Relaxed crystal structures

Ca2IrGe2 (C2/m), relaxed in r2SCAN:
{"group": "C2/m", "cell": {"a": 10.996, "b": 4.326, "c": 10.36, "beta": 119.57}, "sites": [["Ca", "4i", 0.0053, 0, 0.1761], ["Ca", "4i", 0.1838, 0, 0.6091], ["Ir", "4i", 0.2757, 0, 0.1288], ["Ge", "4i", 0.3481, 0, 0.937], ["Ge", "4i", 0.4935, 0, 0.6226]]}

Ca2AgGe2 (C2/m), relaxed in r2SCAN:
{"group": "C2/m", "cell": {"a": 10.843, "b": 4.482, "c": 10.698, "beta": 118.26}, "sites": [["Ca", "4i", 0.016, 0, 0.3299], ["Ca", "4i", 0.1864, 0, 0.1055], ["Ag", "4i", 0.2727, 0, 0.6515], ["Ge", "4i", 0.3699, 0, 0.437], ["Ge", "4i", 0.4803, 0, 0.1091]]}

Sc2IrGe2 (C2/m), relaxed in r2SCAN:
{"group": "C2/m", "cell": {"a": 9.974, "b": 4.133, "c": 9.781, "beta": 115.97}, "sites": [["Sc", "4i", 0.0056, 0, 0.3279], ["Sc", "4i", 0.1855, 0, 0.1189], ["Ir", "4i", 0.275, 0, 0.6681], ["Ge", "4i", 0.357, 0, 0.4475], ["Ge", "4i", 0.4705, 0, 0.113]]}

LiCa2Ge2 (C2/m), relaxed in r2SCAN:
{"group": "C2/m", "cell": {"a": 11.042, "b": 4.406, "c": 10.727, "beta": 118.45}, "sites": [["Li", "4i", 0.2246, 0, 0.3689], ["Ca", "4i", 0.3137, 0, 0.896], ["Ca", "4i", 0.4899, 0, 0.6707], ["Ge", "4i", 0.0155, 0, 0.8887], ["Ge", "4i", 0.1281, 0, 0.5688]]}

Ca3Ge (Pm-3m), relaxed in r2SCAN:
{"group": "Pm-3m", "cell": {"a": 4.841}, "sites": [["Ge", "1a", 0, 0, 0], ["Ca", "3c", 0, 0.5, 0.5]]}

CaGe (Cmcm), relaxed in revTPSS:
{"group": "Cmcm", "cell": {"a": 4.519, "b": 10.827, "c": 3.989}, "sites": [["Ca", "4c", 0, 0.1369, 0.25], ["Ge", "4c", 0, 0.4241, 0.25]]}
